Relaxed surfaces of YAu2 (I4/mmm)

Miller indices refer to the conventional cell with roughly a = 3.7 Å, c = 9.0 Å. A slab's termination, or an adsorbate's site, needn't be the most stable one. Unless it was free, the lattice is the bulk crystal's, which may come from another functional.

A (100) slab with O added as an adsorbate (20 Au, 1 O and 10 Y atoms), relaxed in r2SCAN with the first 15 atoms held:
31
Lattice="7.4543 0 0 0 9.014 0 0 0 24.6179" pbc="T T F"
Y 7.396 0 6.598
Au 7.421 3.053 6.565
Au 7.421 5.961 6.565
Au 1.839 1.475 8.249
Au 1.839 7.539 8.249
Au 5.588 1.481 8.313
Y 1.802 4.507 8.321
Au 5.588 7.533 8.313
Y 5.643 4.507 8.365
Y 3.683 0 9.998
Au 3.677 3.018 10.036
Au 3.677 5.996 10.036
Y 0.027 0 10.139
Au 0.058 3.035 10.257
Au 0.058 5.979 10.257
Au 5.524 1.413 11.901
Y 5.548 4.506 11.914
Au 5.524 7.599 11.899
Au 1.929 1.482 11.984
Au 1.929 7.532 11.985
Y 1.905 4.508 12.12
Au 7.373 3.011 13.69
Au 7.373 6.004 13.69
Au 3.834 3.024 13.772
Au 3.834 5.989 13.772
Y 0.178 0 14.071
Y 3.582 0 14.109
O 1.867 0.003 15.154
Y 5.675 4.507 15.485
Au 5.628 1.476 15.662
Au 5.629 7.537 15.661

A (100) slab (20 Au and 10 Y atoms), relaxed in r2SCAN with the first 15 atoms held:
30
Lattice="7.4543 0 0 0 9.014 0 0 0 24.6179" pbc="T T F"
Y 7.396 0 6.598
Au 7.421 3.053 6.565
Au 7.421 5.961 6.565
Au 1.839 1.475 8.249
Au 1.839 7.539 8.249
Au 5.588 1.481 8.313
Y 1.802 4.507 8.321
Au 5.588 7.533 8.313
Y 5.643 4.507 8.365
Y 3.683 0 9.998
Au 3.677 3.018 10.036
Au 3.677 5.996 10.036
Y 0.027 0 10.139
Au 0.058 3.035 10.257
Au 0.058 5.979 10.257
Au 5.531 1.47 11.868
Au 5.531 7.543 11.866
Y 5.566 4.506 11.968
Au 1.914 1.485 12.092
Y 1.903 4.508 12.117
Au 1.913 7.529 12.093
Y 3.787 0 13.807
Y 7.402 0 13.757
Au 3.755 3.028 13.847
Au 7.452 3.023 13.797
Au 3.755 5.986 13.847
Au 7.452 5.992 13.797
Y 5.644 4.507 15.499
Au 5.632 1.453 15.566
Au 5.633 7.56 15.565
